Relaxed crystal structures

PuMoC2 (Pnma), relaxed in r2SCAN:
{"group": "Pnma", "cell": {"a": 5.728, "b": 3.373, "c": 10.8}, "sites": [["Pu", "4c", 0.0775, 0.25, 0.1403], ["Mo", "4c", 0.4134, 0.25, 0.8956], ["C", "4c", 0.1645, 0.25, 0.7492], ["C", "4c", 0.2266, 0.25, 0.4832]]}

MoCrP2 (Pmn21), relaxed in r2SCAN:
{"group": "Pmn2_1", "cell": {"a": 3.204, "b": 5.636, "c": 6.23}, "sites": [["Mo", "2a", 0, 0.2471, 0], ["Cr", "2a", 0, 0.7462, 0.1059], ["P", "2a", 0, 0.0561, 0.372], ["P", "2a", 0, 0.554, 0.7386]]}
